Relaxed structures from a DFT study of interstitial Si near the interface of SiO2 on Si3N4

They can include metastable forms and reference structures, such as a clean host or a free molecule. Learned potentials proposed many of the starting structures, and made any amorphous part.

A periodic cell (H11N81O75Si98, charge +2), relaxed in HSE06:
265
Lattice="11.3 0 0 0 11.3 0 0.0291 0.0511 25.4063" pbc="T T T"
Si 6.879 8.63 0.23
O 6.342 10.162 0.175
O 9.144 5.746 0.296
N 1.871 6.501 0.348
Si 3.234 9.732 0.318
O 10.488 10.543 0.28
N 10.745 7.851 0.371
Si 9.56 2.155 0.649
O 4.973 5.926 0.77
N 4.217 8.372 0.812
N 1.689 9.276 0.886
Si 1.247 1.895 1.041
Si 6.111 4.814 1.05
O 11.028 2.981 1.111
N 3.787 11.135 1.13
N 8.256 3.018 1.238
Si 3.522 3.799 1.276
Si 10.045 6.608 1.312
Si 5.518 10.889 1.324
O 2.642 2.453 1.554
N 6.272 1.004 1.714
N 5.121 3.494 1.709
N 9.254 0.82 1.78
N 6.67 7.976 1.826
Si 10.596 11.041 1.836
N 0.023 5.602 2.033
Si 1.654 6.181 1.975
Si 7.778 1.565 2.123
N 0.667 0.79 2.151
N 2.713 4.887 2.3
N 7.073 5.295 2.393
Si 5.064 8.393 2.367
Si 11.018 4.005 2.459
Si 1.316 9.203 2.574
Si 8.01 3.922 2.714
Si 5.537 2.164 2.768
N 9.201 6.981 2.809
N 10.976 9.732 2.847
N 5.209 10.023 2.833
Si 7.448 6.921 2.922
Si 3.771 10.994 2.929
N 1.505 7.552 3.061
H 10.298 9.006 3.052
N 9.588 4.223 3.268
N 7.133 2.577 3.438
N 0.859 3.25 3.47
H 3.773 6.765 3.484
N 2.377 10.172 3.549
N 4.311 1.258 3.666
N 4.503 7.433 3.682
Si 0.684 1.562 3.79
Si 2.266 4.174 3.788
Si 9.825 5.867 4.008
H 9.729 1.952 4.221
N 10.402 1.217 4.382
N 6.97 7.309 4.596
N 2.235 5.582 4.672
Si 1.356 6.984 4.696
N 1.92 1.111 4.893
N 3.338 3.502 4.934
Si 3.479 1.853 5.103
N 8.59 5.409 5.128
N 11.074 6.429 5.112
Si 1.862 10.691 5.143
Si 5.34 7.188 5.161
H 7.549 2.738 5.299
H 10.543 3.559 5.461
N 0.284 10.419 5.729
Si 10.213 0.304 5.779
Si 3.257 4.976 5.858
Si 7.918 6.751 5.924
Si 9.282 4.083 5.976
N 4.813 5.666 5.956
N 2.125 7.711 6.045
N 8.134 2.815 6.138
N 3.056 10.189 6.284
N 8.847 10.697 6.323
N 9.265 7.652 6.516
N 5.12 8.298 6.521
H 5.51 10.731 6.468
N 4.083 1.585 6.708
Si 10.518 6.535 6.822
Si 3.443 8.573 6.766
Si 4.235 11.196 7.009
Si 9.179 9.179 7.145
N 10.678 0.966 7.27
N 9.806 5.047 7.342
N 2.299 5.162 7.324
N 6.941 6.528 7.328
Si 5.71 5.293 7.397
Si 0.279 10.748 7.428
Si 1.929 6.819 7.532
Si 7.381 2.568 7.643
N 5.955 3.574 7.655
Si 6.322 8.135 7.841
Si 7.861 11 7.774
N 7.573 9.285 7.859
N 6.693 0.959 7.954
Si 4.556 2.599 8.114
N 0.338 7.038 8.124
N 10.635 9.496 8.107
N 1.548 0.311 8.187
N 0.412 3.316 8.34
N 3.148 7.708 8.306
Si 0.425 1.609 8.419
N 8.849 2.823 8.625
Si 10.116 3.978 8.585
Si 1.857 4.158 8.629
N 4.144 10.872 8.723
N 4.832 5.559 8.828
N 3.113 3.113 8.92
Si 0.225 8.524 9.153
N 8.779 11.276 9.198
Si 5.574 0.416 9.273
Si 4.279 7.037 9.437
Si 2.517 10.977 9.432
N 5.597 8.149 9.45
H 5.255 5.014 9.57
Si 9.335 1.53 9.654
N 4.978 1.902 9.714
N 1.647 9.481 9.796
N 11.026 1.328 9.986
N 10.134 4.674 10.157
N 1.657 4.931 10.241
N 6.394 10.698 10.319
Si 3.46 2.3 10.444
H 9.239 4.801 10.609
N 2.336 0.964 10.71
Si 7.974 11.238 10.7
N 11.029 8.275 10.787
Si 5.854 9.15 10.828
Si 0.169 5.209 10.938
N 3.881 6.507 11.039
N 8.38 1.626 11.053
H 8.829 6.82 11.2
Si 0.591 0.798 11.369
Si 2.991 5.055 11.394
Si 1.174 9.08 11.403
N 3.642 3.481 11.722
Si 9.999 7.404 11.863
O 7.053 8.756 11.883
N 4.471 9.163 11.906
N 0.869 10.546 12.216
N 8.694 10.758 12.208
N 11.138 6.094 12.3
Si 3.796 7.638 12.343
N 2.049 7.964 12.424
Si 9.07 1.157 12.528
N 10.782 1.558 12.594
O 2.295 5.4 12.833
O 5.588 4.761 12.924
Si 7.432 9.935 12.989
N 6.089 11.066 13.029
Si 1.255 6.607 13.145
Si 4.542 3.535 13.264
N 9.622 8.225 13.3
Si 4.612 10.244 13.305
H 10.137 9.087 13.434
O 3.229 11.081 13.439
O 5.44 2.248 13.558
O 8.061 1.606 13.73
Si 1.681 10.672 13.742
N 4.662 7.056 13.778
Si 6.032 5.969 13.919
O 7.477 6.771 13.865
Si 6.513 1.141 13.968
Si 0.145 1.851 14.125
O 1.245 3.026 14.14
Si 8.427 7.963 14.518
O 0.914 0.502 14.564
O 3.627 3.718 14.621
N 7.577 9.454 14.639
O 0.995 6.857 14.702
O 1.575 9.391 14.688
N 4.862 9.559 14.881
O 10.307 2.192 15.189
O 6.246 5.152 15.307
Si 4.574 7.936 15.272
Si 2.266 3.252 15.401
O 6.375 0.54 15.476
Si 1.633 8.063 15.586
Si 6.288 10.204 15.63
O 9.148 7.755 15.937
O 3.149 7.689 15.965
O 2.436 1.836 16.213
O 5.735 7.403 16.294
O 1.537 4.324 16.415
Si 6.394 5.958 16.702
Si 10.261 2.003 16.79
O 10.556 5.8 16.814
O 0.862 8.281 16.961
O 8.761 1.568 17.113
Si 9.349 6.787 17.217
O 6.135 9.96 17.231
O 0.105 0.973 17.252
O 7.885 6.078 17.317
Si 1.708 0.912 17.381
Si 0.245 4.656 17.381
O 10.594 3.374 17.539
O 1.998 10.602 17.527
O 5.522 5.133 17.737
Si 1.245 9.303 18.169
O 4.702 2.812 18.407
Si 7.989 1.777 18.506
O 7.303 3.241 18.594
O 9.708 7.521 18.628
Si 5.832 10.776 18.608
O 6.851 0.692 18.664
O 2.279 1.622 18.721
Si 5.837 3.917 18.74
O 4.387 0.182 18.773
O 11.106 9.743 18.766
O 0.679 5.088 18.862
Si 3.838 1.661 19.145
O 2.127 8.452 19.25
Si 9.993 8.845 19.531
O 9.083 1.444 19.64
O 8.565 9.548 19.765
O 6.037 9.838 19.917
O 5.768 4.631 20.18
O 3.862 6.572 20.225
Si 0.76 4.987 20.466
Si 2.537 7.482 20.496
O 3.906 2.099 20.7
O 1.829 3.815 20.777
Si 7.373 9.834 20.833
O 1.336 6.449 20.913
O 10.625 8.727 21.034
Si 4.861 5.609 21.083
Si 8.984 0.964 21.176
O 10.635 4.582 21.201
Si 3.14 3.244 21.53
O 7.681 11.316 21.462
O 10.257 0.056 21.582
O 2.919 8.454 21.748
O 8.957 2.397 21.937
O 4.009 4.54 21.967
O 5.817 6.513 21.997
O 7.265 8.717 22.004
Si 10.856 9.95 22.095
Si 10.01 3.565 22.332
O 1.129 10.263 22.36
O 2.66 2.493 22.868
O 11.267 2.727 22.89
Si 6.821 7.413 22.865
Si 2.209 9.224 22.96
O 8.114 6.522 23.296
O 10.126 9.447 23.446
Si 1.35 2.988 23.625
O 9.274 4.289 23.586
O 1.412 4.648 23.792
O 1.3 8.161 23.79
O 3.691 6.55 23.977
O 3.223 9.851 24.08
Si 8.344 5.339 24.378
N 6.114 7.802 24.385
Si 2.565 5.512 24.563
H 9.776 1.823 24.667
O 1.269 1.929 24.874
O 6.935 4.787 25.01
Si 9.96 9.228 25.018
O 3.377 4.231 25.146
Si 4.708 7.177 25.108
O 8.457 8.829 25.335
Si 1.112 7.999 25.371

A periodic cell (H11N81O75Si98, charge +1, net moment 1 μB), relaxed in HSE06:
265
Lattice="11.3 0 0 0 11.3 0 0.0291 0.0511 25.4063" pbc="T T T"
O 9.112 5.725 0.247
Si 6.851 8.613 0.226
O 6.319 10.146 0.159
N 10.723 7.83 0.336
Si 3.207 9.72 0.317
O 10.458 10.524 0.287
N 1.871 6.506 0.353
Si 9.542 2.124 0.631
O 4.938 5.916 0.757
N 4.19 8.364 0.815
N 1.66 9.27 0.878
Si 1.225 1.865 1.026
Si 6.069 4.795 1.017
O 11.017 2.947 1.084
N 3.761 11.126 1.116
N 8.216 2.979 1.176
Si 3.481 3.789 1.288
Si 10.019 6.579 1.263
Si 5.489 10.872 1.306
O 2.61 2.437 1.54
N 6.24 0.99 1.679
N 5.087 3.479 1.687
N 9.236 0.804 1.78
N 6.632 7.962 1.817
Si 10.577 11.022 1.847
N 0.006 5.578 1.965
Si 1.632 6.175 1.98
N 0.65 0.77 2.147
Si 7.748 1.54 2.088
N 2.682 4.874 2.323
N 7.041 5.267 2.349
Si 11.021 3.984 2.422
Si 5.034 8.386 2.379
Si 1.305 9.187 2.575
Si 5.513 2.151 2.741
Si 7.977 3.89 2.654
N 9.151 6.951 2.738
N 10.961 9.703 2.842
N 5.19 10.022 2.821
Si 7.408 6.891 2.896
Si 3.754 10.998 2.919
N 1.506 7.543 3.069
H 10.286 8.978 3.058
N 9.559 4.186 3.164
N 7.113 2.556 3.398
N 0.844 3.24 3.468
H 3.735 6.781 3.518
N 2.373 10.161 3.534
N 4.291 1.268 3.648
N 4.488 7.427 3.702
Si 0.683 1.543 3.798
Si 2.241 4.185 3.834
Si 9.757 5.806 3.9
H 9.707 1.843 4.217
N 10.413 1.144 4.39
N 6.959 7.26 4.579
N 2.255 5.611 4.7
Si 1.321 6.975 4.719
N 1.929 1.085 4.89
N 11.039 6.327 4.902
N 3.277 3.496 5
Si 3.478 1.845 5.118
N 8.562 5.336 5.063
Si 1.891 10.662 5.147
Si 5.335 7.151 5.181
H 7.543 2.638 5.3
H 10.51 3.477 5.302
N 0.324 10.37 5.726
Si 10.254 0.229 5.798
Si 9.285 3.994 5.891
Si 3.216 4.992 5.931
Si 7.929 6.69 5.895
N 4.802 5.629 5.975
N 8.162 2.718 6.112
N 1.945 7.713 6.164
N 3.091 10.139 6.267
N 8.913 10.594 6.347
N 9.315 7.566 6.445
N 5.106 8.248 6.539
H 5.556 10.67 6.479
Si 10.558 6.384 6.588
N 4.146 1.534 6.681
Si 3.4 8.506 6.798
Si 4.277 11.141 7.005
N 9.861 4.94 7.218
Si 9.259 9.065 7.16
N 10.71 0.876 7.294
N 6.962 6.485 7.304
N 2.249 5.187 7.374
Si 5.731 5.254 7.404
Si 0.348 10.674 7.434
Si 7.443 2.518 7.645
N 6.015 3.537 7.64
Si 1.766 6.815 7.717
Si 7.934 10.916 7.797
Si 6.343 8.085 7.851
N 7.642 9.193 7.877
N 6.77 0.899 7.958
Si 4.624 2.554 8.092
N 10.782 9.335 8.077
N 1.603 0.277 8.177
N 0.467 3.258 8.279
N 3.136 7.696 8.318
Si 0.471 1.568 8.409
N 8.91 2.779 8.614
Si 10.166 3.961 8.551
Si 1.907 4.099 8.648
N 4.193 10.875 8.727
N 4.861 5.548 8.829
N 3.192 3.073 8.87
N 0.576 6.963 9.039
N 8.86 11.206 9.215
Si 5.636 0.397 9.275
Si 4.275 7.026 9.438
Si 0.278 8.639 9.403
N 5.613 8.131 9.458
Si 2.576 11.019 9.462
Si 9.393 1.488 9.646
H 5.279 5.014 9.584
N 5.059 1.893 9.712
N 1.722 9.579 9.918
N 11.08 1.311 9.99
N 10.225 4.858 9.976
N 1.739 4.853 10.203
N 6.451 10.672 10.322
Si 3.537 2.33 10.431
Si 0.296 5.775 10.36
N 2.397 1.026 10.701
H 9.604 4.623 10.734
Si 8.036 11.197 10.713
Si 5.885 9.136 10.839
N 8.426 1.591 11.037
N 3.882 6.517 11.043
N 10.956 8.708 10.986
H 8.861 7.059 11.142
Si 0.656 0.881 11.394
Si 2.968 5.047 11.381
Si 1.229 9.243 11.533
N 3.696 3.499 11.721
Si 10.025 7.572 11.871
O 7.074 8.752 11.915
N 4.502 9.185 11.918
N 11.236 6.305 11.973
N 8.722 10.756 12.246
Si 3.813 7.653 12.338
N 0.979 10.713 12.315
Si 9.097 1.162 12.532
N 2.101 8.053 12.463
N 10.795 1.606 12.612
O 2.301 5.451 12.82
O 5.641 4.757 12.935
Si 1.235 6.655 13.02
Si 7.455 9.934 13.014
N 6.116 11.07 13.048
Si 4.571 3.549 13.259
Si 4.635 10.257 13.319
N 9.645 8.209 13.405
O 3.297 11.154 13.533
O 5.457 2.257 13.582
H 10.214 9.016 13.63
O 8.077 1.62 13.729
N 4.696 7.061 13.769
Si 1.739 10.783 13.835
Si 6.049 5.971 13.927
O 7.492 6.769 13.915
Si 6.533 1.149 13.978
Si 0.149 1.914 14.139
O 1.257 3.079 14.154
O 3.649 3.741 14.623
O 0.907 6.912 14.587
Si 8.423 7.965 14.568
O 0.932 0.59 14.653
O 1.57 9.465 14.724
N 7.575 9.458 14.669
N 4.862 9.553 14.896
O 10.31 2.264 15.205
O 6.236 5.157 15.327
Si 4.561 7.926 15.258
Si 2.283 3.298 15.404
O 6.386 0.544 15.49
Si 1.594 8.064 15.509
Si 6.285 10.205 15.635
O 3.106 7.655 15.882
O 9.1 7.789 16.019
O 2.442 1.894 16.254
O 5.686 7.398 16.33
O 1.543 4.373 16.419
Si 6.364 5.96 16.718
Si 10.261 2.04 16.796
O 10.525 5.804 16.817
O 0.856 8.265 16.916
O 8.754 1.609 17.107
O 6.129 9.959 17.24
O 0.088 0.994 17.265
Si 9.316 6.778 17.252
Si 1.693 0.929 17.377
Si 0.246 4.684 17.377
O 7.851 6.069 17.355
O 1.971 10.611 17.509
O 10.613 3.392 17.573
O 5.492 5.123 17.749
Si 1.226 9.291 18.12
O 4.69 2.8 18.417
Si 7.978 1.782 18.5
O 7.288 3.242 18.617
Si 5.825 10.776 18.607
O 6.842 0.695 18.66
O 2.262 1.602 18.741
Si 5.817 3.911 18.747
O 9.694 7.481 18.677
O 11.084 9.716 18.732
O 4.378 0.175 18.787
O 0.68 5.13 18.856
Si 3.822 1.651 19.153
O 2.1 8.447 19.221
Si 9.99 8.83 19.532
O 9.079 1.428 19.624
O 8.564 9.538 19.775
O 6.033 9.838 19.918
O 5.744 4.628 20.188
O 3.832 6.572 20.204
Si 0.746 5 20.456
Si 2.51 7.489 20.475
O 3.89 2.101 20.706
O 1.809 3.819 20.764
Si 7.366 9.83 20.833
O 1.318 6.457 20.923
O 10.636 8.735 21.032
Si 4.828 5.615 21.071
Si 8.979 0.957 21.16
O 10.62 4.582 21.185
Si 3.116 3.25 21.523
O 7.677 11.312 21.459
O 10.255 0.059 21.574
O 2.897 8.465 21.726
O 8.946 2.393 21.91
O 3.978 4.55 21.961
O 5.774 6.535 21.978
O 7.245 8.721 22.009
Si 10.849 9.954 22.096
Si 9.994 3.561 22.311
O 1.118 10.27 22.376
O 2.638 2.501 22.862
O 11.248 2.729 22.882
Si 6.786 7.414 22.856
Si 2.196 9.216 22.955
O 8.073 6.506 23.264
O 10.102 9.454 23.44
Si 1.328 2.983 23.625
O 9.234 4.277 23.551
O 1.382 4.644 23.797
O 1.288 8.148 23.779
O 3.665 6.541 23.967
O 3.212 9.834 24.076
Si 8.3 5.32 24.343
N 6.083 7.791 24.379
Si 2.54 5.508 24.566
H 9.775 1.777 24.656
O 1.256 1.902 24.855
O 6.888 4.772 24.972
Si 9.934 9.216 25.011
Si 4.675 7.172 25.105
O 3.339 4.226 25.156
O 8.43 8.808 25.32
Si 1.093 7.991 25.363

A periodic cell (H11N81O75Si98), relaxed in HSE06:
265
Lattice="11.3 0 0 0 11.3 0 0.0291 0.0511 25.4063" pbc="T T T"
O 9.11 5.727 0.232
Si 6.859 8.605 0.229
O 6.33 10.14 0.162
N 1.892 6.501 0.325
N 10.732 7.817 0.325
Si 3.218 9.714 0.315
O 10.453 10.516 0.293
Si 9.54 2.11 0.641
O 4.945 5.902 0.745
N 4.199 8.356 0.809
N 1.666 9.27 0.859
Si 1.219 1.855 1.029
Si 6.076 4.783 1.017
O 11.015 2.927 1.081
N 3.772 11.116 1.115
N 8.218 2.971 1.183
Si 3.487 3.767 1.271
Si 10.027 6.563 1.258
Si 5.498 10.862 1.313
O 2.621 2.412 1.516
N 6.247 0.98 1.686
N 5.093 3.463 1.675
N 9.235 0.791 1.789
N 6.641 7.953 1.814
N 0.021 5.55 1.907
Si 1.64 6.15 1.948
Si 10.579 11.01 1.857
N 0.651 0.755 2.148
Si 7.751 1.535 2.102
N 2.683 4.848 2.296
N 7.042 5.261 2.346
Si 11.026 3.978 2.419
Si 5.043 8.372 2.379
Si 1.316 9.173 2.562
Si 5.515 2.143 2.747
Si 7.982 3.888 2.666
N 9.157 6.938 2.725
N 10.97 9.684 2.837
N 5.196 10.01 2.82
Si 7.415 6.885 2.905
Si 3.758 10.987 2.926
N 1.518 7.522 3.01
H 10.3 8.958 3.064
N 9.566 4.19 3.152
N 7.112 2.553 3.404
N 0.854 3.222 3.45
H 3.724 6.794 3.533
N 2.376 10.146 3.53
N 4.295 1.257 3.649
N 4.511 7.406 3.691
Si 0.685 1.531 3.806
Si 2.254 4.168 3.822
Si 9.749 5.806 3.916
H 9.723 1.85 4.261
N 10.417 1.131 4.401
N 6.977 7.26 4.585
N 2.258 5.596 4.669
Si 1.329 6.968 4.667
N 1.935 1.071 4.885
N 11.043 6.329 4.863
N 3.284 3.489 4.993
Si 3.481 1.84 5.126
N 8.545 5.321 5.053
Si 5.348 7.14 5.184
Si 1.897 10.643 5.155
H 7.55 2.656 5.316
H 10.504 3.483 5.289
N 0.331 10.368 5.745
Si 10.264 0.217 5.818
Si 9.297 4.013 5.909
Si 3.203 5.002 5.934
Si 7.963 6.687 5.913
N 4.806 5.617 5.957
N 1.999 7.743 6.031
N 8.174 2.726 6.123
N 3.106 10.15 6.266
N 8.927 10.575 6.365
N 9.353 7.548 6.452
N 5.103 8.239 6.536
H 5.562 10.664 6.519
Si 10.691 6.41 6.614
N 4.155 1.535 6.686
Si 3.38 8.485 6.762
Si 4.274 11.141 7.022
N 9.882 4.957 7.214
Si 9.277 9.037 7.181
N 10.713 0.867 7.313
N 6.963 6.487 7.304
N 2.252 5.194 7.365
Si 5.723 5.263 7.398
Si 0.356 10.662 7.459
Si 1.543 6.82 7.597
Si 7.452 2.525 7.654
N 6.022 3.547 7.653
Si 6.327 8.085 7.846
Si 7.942 10.903 7.805
N 7.647 9.179 7.894
N 6.783 0.9 7.968
Si 4.629 2.566 8.096
N 10.808 9.316 8.11
N 1.607 0.276 8.195
N 0.474 3.257 8.279
N 3.021 7.697 8.255
Si 0.477 1.572 8.418
Si 10.176 3.976 8.548
N 8.916 2.786 8.622
Si 1.913 4.119 8.639
N 4.191 10.893 8.746
N 4.83 5.581 8.805
N 3.196 3.081 8.87
N 0.623 6.977 9.197
N 8.867 11.203 9.223
Si 5.64 0.41 9.28
Si 4.175 7.055 9.376
N 5.546 8.153 9.434
Si 0.296 8.624 9.46
Si 2.58 11.027 9.483
Si 9.398 1.492 9.648
H 5.269 5.098 9.582
N 5.067 1.907 9.721
N 11.083 1.315 10.003
N 10.233 4.838 9.997
N 1.73 9.603 9.968
N 1.723 4.806 10.229
N 6.447 10.675 10.327
Si 3.538 2.347 10.429
Si 0.299 5.771 10.395
N 2.401 1.044 10.718
H 9.588 4.604 10.734
Si 8.035 11.195 10.711
Si 5.855 9.139 10.82
N 8.425 1.588 11.041
N 3.84 6.54 11.015
N 10.953 8.749 11.042
H 8.874 7.079 11.153
Si 0.664 0.894 11.401
Si 2.956 5.056 11.375
Si 1.227 9.266 11.572
N 3.704 3.514 11.726
Si 10.038 7.582 11.89
O 7.042 8.75 11.911
N 4.483 9.199 11.921
N 11.224 6.299 12.017
Si 3.796 7.659 12.324
N 0.985 10.741 12.349
N 8.708 10.753 12.252
Si 9.091 1.158 12.534
N 2.096 8.07 12.505
N 10.787 1.609 12.626
O 2.311 5.465 12.83
O 5.654 4.763 12.935
Si 1.232 6.66 13.037
Si 7.435 9.932 13.004
N 6.103 11.075 13.055
Si 4.574 3.56 13.252
Si 4.62 10.264 13.319
N 9.643 8.22 13.425
O 5.459 2.269 13.594
H 10.182 9.055 13.621
O 3.296 11.173 13.569
O 8.075 1.616 13.738
N 4.699 7.066 13.76
Si 6.051 5.98 13.923
O 7.495 6.774 13.93
Si 1.735 10.803 13.864
Si 6.528 1.152 13.979
Si 0.142 1.924 14.145
O 1.26 3.081 14.153
O 3.653 3.751 14.625
O 0.908 6.913 14.61
Si 8.42 7.978 14.575
O 0.921 0.606 14.688
N 7.562 9.463 14.666
O 1.565 9.486 14.758
N 4.853 9.556 14.898
O 10.313 2.296 15.217
Si 4.559 7.927 15.248
O 6.233 5.161 15.326
Si 2.286 3.306 15.398
O 6.378 0.55 15.495
Si 1.597 8.07 15.514
Si 6.276 10.21 15.628
O 3.109 7.658 15.885
O 9.084 7.808 16.038
O 2.449 1.908 16.262
O 5.681 7.402 16.33
O 1.537 4.376 16.418
Si 6.361 5.966 16.714
Si 10.262 2.057 16.803
O 10.517 5.811 16.819
O 0.864 8.263 16.929
O 8.756 1.616 17.109
O 6.13 9.961 17.238
O 0.088 1.012 17.279
Si 9.309 6.785 17.255
Si 1.694 0.94 17.375
Si 0.243 4.694 17.376
O 7.847 6.071 17.36
O 1.968 10.621 17.515
O 10.607 3.406 17.591
O 5.493 5.125 17.749
Si 1.228 9.297 18.124
O 4.695 2.799 18.413
Si 7.98 1.782 18.501
O 7.291 3.243 18.623
Si 5.828 10.776 18.603
O 6.843 0.697 18.661
O 2.266 1.605 18.744
Si 5.82 3.913 18.745
O 9.693 7.48 18.684
O 11.085 9.719 18.736
O 4.381 0.175 18.788
O 0.685 5.144 18.854
Si 3.826 1.653 19.15
O 2.104 8.456 19.228
Si 9.993 8.831 19.535
O 9.082 1.422 19.622
O 8.567 9.541 19.775
O 6.036 9.841 19.917
O 5.743 4.627 20.187
O 3.83 6.568 20.2
Si 0.751 5.003 20.453
Si 2.514 7.492 20.476
O 3.898 2.104 20.703
O 1.817 3.822 20.752
Si 7.369 9.829 20.834
O 1.322 6.46 20.924
O 10.639 8.733 21.034
Si 4.828 5.615 21.071
Si 8.985 0.953 21.16
O 10.626 4.58 21.18
Si 3.117 3.248 21.52
O 7.682 11.312 21.46
O 10.261 0.055 21.571
O 2.91 8.467 21.723
O 8.952 2.391 21.903
O 3.979 4.547 21.96
O 5.775 6.54 21.967
O 7.249 8.718 22.005
Si 10.858 9.953 22.099
Si 10.001 3.559 22.309
O 1.129 10.27 22.366
O 2.636 2.488 22.85
O 11.254 2.724 22.873
Si 6.788 7.41 22.856
Si 2.207 9.217 22.954
O 8.07 6.492 23.248
O 10.114 9.457 23.442
O 9.238 4.274 23.542
Si 1.332 2.974 23.626
O 1.395 4.636 23.779
O 1.294 8.149 23.767
O 3.685 6.529 23.949
O 3.226 9.833 24.069
Si 8.299 5.313 24.339
N 6.089 7.786 24.375
Si 2.557 5.497 24.55
H 9.762 1.764 24.663
O 1.252 1.895 24.853
O 6.89 4.759 24.963
Si 9.942 9.207 25.014
O 3.351 4.208 25.136
Si 4.681 7.164 25.102
O 8.434 8.796 25.3
Si 1.104 7.983 25.354
